Relaxed point defects in KNaGa2O4 (C2)

Each is one defect in a periodic cell, named by the atoms that it adds and removes. Nearby atoms may have rearranged, and its site needn't be the most stable one. Unless it was free, the lattice is the bulk crystal's, which may come from another functional.

Zn in place of one Ga atom (Ga15K8Na8O32Zn, charge -1), relaxed in r2SCAN:
64
Lattice="3.2133 -5.4036 -8.7235 -3.2133 -5.4036 8.7235 -6.1896 0 -8.8062" pbc="T T T"
K -3.106 -5.407 -15.642
O -1.487 -6.444 -12.718
Zn -3.043 -5.285 -12.548
Na -4.405 -8.041 -11.73
Na -4.365 -2.736 -11.748
Na 0.234 -5.381 -11.639
O -3.309 -4.528 -10.789
O -4.077 -7.059 -9.62
O 0.617 -4.322 -9.596
O -4.089 -1.636 -9.646
Ga -3.114 -5.495 -9.264
O -6.2 -8.885 -8.749
O -1.491 -6.169 -8.746
Ga -4.566 -8.218 -8.28
Ga 0.128 -5.495 -8.255
Ga -4.575 -2.821 -8.316
O -3.625 -4.357 -7.891
K -6.271 -5.435 -7.059
K -1.603 -8.117 -6.995
K -1.618 -2.718 -7.022
O -4.352 -7.272 -6.698
O 0.261 -4.567 -6.661
O -4.414 -1.884 -6.722
Na -3.239 -5.388 -5.875
Ga -4.643 -7.948 -5.003
Ga 0.072 -5.284 -4.967
Ga -4.602 -2.563 -5.012
O -6.119 -8.998 -4.88
O -6.068 -3.712 -4.893
O -1.427 -6.391 -4.824
O -3.098 -8.847 -4.39
O 1.53 -6.238 -4.4
O -3.062 -3.491 -4.443
O -4.783 -6.365 -3.982
O -0.105 -3.697 -3.957
O -0.114 -9.111 -3.931
Ga -6.259 -5.255 -3.851
Ga -1.562 -7.955 -3.806
Ga -1.561 -2.562 -3.828
Na -2.927 -5.382 -2.93
O -6.492 -4.57 -2.157
O -1.743 -7.269 -2.105
O -1.78 -1.871 -2.135
K -4.605 -8.144 -1.842
K 0.182 -5.409 -1.811
K -4.618 -2.685 -1.817
O -2.628 -4.312 -0.874
Ga -6.318 -5.511 -0.561
Ga -1.605 -8.2 -0.506
Ga -1.614 -2.797 -0.533
O -4.692 -6.181 -0.075
O -0.009 -3.485 -0.018
Ga -3.089 -5.495 0.461
O -2.103 -7.023 0.824
O -6.79 -4.35 0.79
O -2.078 -1.614 0.802
O -2.918 -4.569 2.063
Na -1.773 -8.092 2.884
Na -6.521 -5.389 2.897
Na -1.722 -2.681 2.858
Ga -3.139 -5.258 3.757
O -4.591 -6.405 3.865
O -1.607 -6.147 4.357
K -3.104 -5.418 6.979

Zn in place of one Ga atom (Ga15K8Na8O32Zn, charge +1), relaxed in r2SCAN:
64
Lattice="3.2133 -5.4036 -8.7235 -3.2133 -5.4036 8.7235 -6.1896 0 -8.8062" pbc="T T T"
K -3.093 -5.376 -15.832
O -4.577 -6.168 -13.161
O -1.572 -6.401 -12.69
Ga -3.038 -5.28 -12.59
Na -4.417 -2.702 -11.697
Na -4.506 -8.081 -11.607
Na 0.282 -5.402 -11.635
O -3.268 -4.598 -10.886
O -4.265 -6.868 -9.559
O 0.725 -4.37 -9.571
O -4.046 -1.642 -9.641
Ga -3.119 -5.435 -9.236
O -6.083 -8.919 -9.059
O -1.497 -6.141 -8.793
O -6.181 -3.443 -8.797
Zn -4.564 -8.189 -8.285
Ga -4.578 -2.763 -8.271
Ga 0.128 -5.516 -8.235
O -3.554 -4.264 -7.906
K -6.223 -5.427 -7.061
K -1.558 -8.158 -7.027
K -1.583 -2.694 -6.957
O -4.282 -7.273 -6.666
O 0.308 -4.57 -6.659
O -4.44 -1.834 -6.682
Na -3.166 -5.353 -5.894
Ga -4.587 -7.999 -4.981
Ga 0.091 -5.267 -4.968
Ga -4.624 -2.556 -5.001
O -6.069 -9.104 -4.877
O -6.068 -3.705 -4.866
O -1.37 -6.403 -4.847
O -3.077 -8.895 -4.377
O -7.783 -6.165 -4.409
O -3.082 -3.453 -4.424
O -4.8 -6.405 -4.007
O -0.088 -3.686 -3.966
O -0.088 -9.095 -3.943
Ga -1.547 -7.965 -3.83
Ga -6.258 -5.249 -3.846
Ga -1.555 -2.563 -3.807
Na -2.936 -5.365 -2.962
O -1.82 -7.262 -2.149
O -6.444 -4.558 -2.137
O -1.811 -1.908 -2.108
K 0.035 -5.342 -1.798
K -4.549 -2.703 -1.817
K -4.589 -8.094 -1.727
O -2.578 -4.363 -0.875
Ga -1.561 -8.189 -0.586
Ga -6.354 -5.486 -0.547
Ga -1.622 -2.812 -0.501
O -4.741 -6.06 0.1
Ga -3.034 -5.501 0.488
O -2.063 -7.068 0.782
O -2.143 -1.662 0.839
O -6.874 -4.372 0.859
O -2.833 -4.598 2.082
Na -1.778 -8.076 2.912
Na -6.45 -5.415 2.896
Na -1.703 -2.688 2.889
Ga -3.112 -5.257 3.772
O -4.573 -6.387 3.924
K -3.097 -5.532 6.872

Zn in place of one Ga atom (Ga15K8Na8O32Zn, charge +3), loosely relaxed in r2SCAN:
64
Lattice="3.2133 -5.4036 -8.7235 -3.2133 -5.4036 8.7235 -6.1896 0 -8.8062" pbc="T T T"
K -3.076 -5.399 -15.758
O -1.485 -6.395 -12.665
Zn -3.166 -5.719 -12.654
O -2.988 -3.778 -12.629
Na -4.52 -8.203 -11.653
Na 0.323 -5.36 -11.645
Na -4.737 -2.549 -11.601
O -4.049 -7.018 -9.688
O -3.997 -1.742 -9.61
O 0.536 -4.382 -9.535
O -6.141 -3.514 -8.811
O -1.472 -6.3 -8.566
Ga -3.219 -5.944 -8.458
Ga -4.567 -8.31 -8.425
Ga 0.139 -5.544 -8.167
Ga -4.573 -2.811 -8.225
O -3.539 -4.306 -7.827
O -4.122 -7.122 -6.968
K -6.337 -5.439 -6.965
K -1.543 -2.691 -7.03
K -1.513 -8.329 -6.941
O 0.325 -4.615 -6.575
O -4.417 -1.88 -6.648
Na -3.2 -5.151 -5.672
O -5.981 -8.73 -5.227
Ga -4.34 -7.706 -5.177
Ga -4.625 -2.574 -4.961
Ga -0.049 -5.286 -4.909
O -1.508 -6.405 -4.82
O -6.13 -3.632 -4.806
O -3.078 -8.842 -4.518
O -7.79 -6.173 -4.387
O -3.132 -3.43 -4.272
O 1.347 -6.3 -4.199
O -4.728 -6.246 -4.146
O -0.148 -9.131 -3.925
O -0.161 -3.726 -3.892
Ga -1.574 -7.966 -3.801
Ga -6.265 -5.237 -3.846
Ga -1.586 -2.549 -3.76
Na -3.001 -5.39 -2.819
O -1.884 -7.332 -2.108
O -6.498 -4.616 -2.131
O -1.725 -1.863 -2.063
K -4.672 -8.213 -1.848
K -4.586 -2.704 -1.767
K 0.022 -5.516 -1.705
O -2.567 -4.33 -0.827
Ga -6.292 -5.567 -0.566
Ga -1.698 -8.249 -0.518
Ga -1.576 -2.812 -0.484
O -4.642 -6.165 -0.092
O -0.04 -8.852 -0.019
Ga -3.038 -5.522 0.484
O -2.095 -7.074 0.842
O -6.86 -4.417 0.773
O -2.01 -1.636 0.864
O -2.823 -4.656 2.107
Na -1.924 -8.055 2.928
Na -6.47 -5.422 2.875
Na -1.766 -2.706 2.906
Ga -3.134 -5.294 3.807
O -4.595 -6.42 3.915
K -3.099 -5.425 7.016

Zn in place of one Ga atom (Ga15K8Na8O32Zn, atomic moments summing to 0.9 μB), relaxed in r2SCAN:
64
Lattice="3.2133 -5.4036 -8.7235 -3.2133 -5.4036 8.7235 -6.1896 0 -8.8062" pbc="T T T"
K -3.055 -5.364 -15.836
O -4.573 -6.163 -13.153
O -1.577 -6.411 -12.692
Ga -3.032 -5.266 -12.58
Na -4.395 -2.695 -11.695
Na -4.527 -8.096 -11.568
Na 0.259 -5.387 -11.62
O -3.227 -4.562 -10.891
O -4.206 -6.899 -9.616
O 0.643 -4.34 -9.58
O -4.059 -1.63 -9.639
Ga -3.11 -5.457 -9.264
O -1.497 -6.159 -8.768
O -6.176 -3.445 -8.807
Zn -4.562 -8.187 -8.282
Ga -4.567 -2.772 -8.284
Ga 0.124 -5.505 -8.244
O -3.547 -4.274 -7.928
K -6.22 -5.44 -7.075
K -1.605 -8.151 -7.019
K -1.573 -2.693 -6.99
O 0.306 -4.572 -6.652
O -4.429 -1.857 -6.681
O -4.294 -7.245 -6.648
Na -3.176 -5.365 -5.904
Ga -4.594 -7.973 -4.991
Ga 0.096 -5.264 -4.962
Ga -4.625 -2.566 -4.999
O -6.065 -9.107 -4.89
O -6.066 -3.721 -4.879
O -1.366 -6.397 -4.833
O -3.082 -8.887 -4.373
O -7.791 -6.162 -4.418
O -3.08 -3.459 -4.417
O -4.811 -6.417 -3.955
O -0.084 -3.681 -3.959
O -0.094 -9.096 -3.945
Ga -1.555 -7.963 -3.818
Ga -6.256 -5.258 -3.833
Ga -1.554 -2.56 -3.807
Na -2.961 -5.379 -2.933
O -1.808 -7.26 -2.138
O -6.458 -4.561 -2.137
O -1.803 -1.895 -2.112
K -4.583 -8.093 -1.755
K 0.059 -5.367 -1.786
K -4.575 -2.708 -1.798
O -2.574 -4.346 -0.87
Ga -1.576 -8.203 -0.565
Ga -6.333 -5.484 -0.529
Ga -1.615 -2.801 -0.501
O 0.066 -8.919 -0.211
O -4.705 -6.117 0.016
Ga -3.046 -5.51 0.475
O -2.058 -7.055 0.799
O -2.112 -1.636 0.833
O -6.845 -4.391 0.863
O -2.864 -4.588 2.072
Na -1.757 -8.078 2.898
Na -6.457 -5.407 2.885
Na -1.718 -2.682 2.891
Ga -3.117 -5.255 3.762
O -4.577 -6.391 3.912
K -3.092 -5.503 6.896

Zn in place of one Ga atom (Ga15K8Na8O32Zn, charge +2, atomic moments summing to 0.9 μB), loosely relaxed in r2SCAN:
64
Lattice="3.2133 -5.4036 -8.7235 -3.2133 -5.4036 8.7235 -6.1896 0 -8.8062" pbc="T T T"
K -3.087 -5.427 -15.807
O -1.477 -6.384 -12.659
Zn -3.174 -5.751 -12.651
O -2.993 -3.77 -12.648
Na -4.534 -8.209 -11.64
Na 0.349 -5.374 -11.627
Na -4.764 -2.541 -11.585
O -4.062 -7.008 -9.691
O -4.004 -1.738 -9.609
O 0.541 -4.38 -9.53
O -6.136 -3.523 -8.82
O -1.483 -6.28 -8.604
Ga -3.223 -5.929 -8.47
Ga -4.563 -8.322 -8.439
Ga 0.138 -5.554 -8.173
Ga -4.58 -2.811 -8.227
O -3.552 -4.307 -7.805
K -1.487 -8.309 -6.967
O -4.127 -7.126 -6.972
K -6.349 -5.423 -6.975
K -1.543 -2.689 -7.037
O 0.313 -4.615 -6.582
O -4.424 -1.876 -6.643
Na -3.189 -5.151 -5.671
O -5.956 -8.775 -5.245
Ga -4.324 -7.698 -5.186
Ga -4.619 -2.571 -4.955
Ga -0.047 -5.292 -4.919
O -1.504 -6.422 -4.828
O -6.131 -3.628 -4.796
O -3.082 -8.846 -4.516
O -7.791 -6.183 -4.393
O -3.133 -3.441 -4.265
O 1.333 -6.313 -4.19
O -4.743 -6.255 -4.15
O -0.152 -9.155 -3.91
O -0.153 -3.732 -3.9
Ga -1.565 -7.977 -3.795
Ga -6.277 -5.234 -3.841
Ga -1.584 -2.559 -3.749
Na -3.027 -5.404 -2.788
O -1.89 -7.345 -2.11
O -6.488 -4.619 -2.124
O -1.709 -1.865 -2.06
K -4.652 -8.213 -1.83
K -4.573 -2.713 -1.759
K -0.011 -5.518 -1.699
O -2.566 -4.334 -0.826
Ga -6.275 -5.575 -0.553
Ga -1.686 -8.25 -0.503
Ga -1.574 -2.819 -0.475
O -4.635 -6.189 -0.103
O -0.023 -8.874 -0.044
Ga -3.04 -5.53 0.483
O -2.081 -7.072 0.844
O -6.832 -4.405 0.779
O -2.034 -1.651 0.872
O -2.843 -4.655 2.106
Na -1.94 -8.053 2.911
Na -6.463 -5.425 2.874
Na -1.784 -2.722 2.911
Ga -3.144 -5.301 3.794
O -4.599 -6.436 3.91
K -3.092 -5.433 7.007
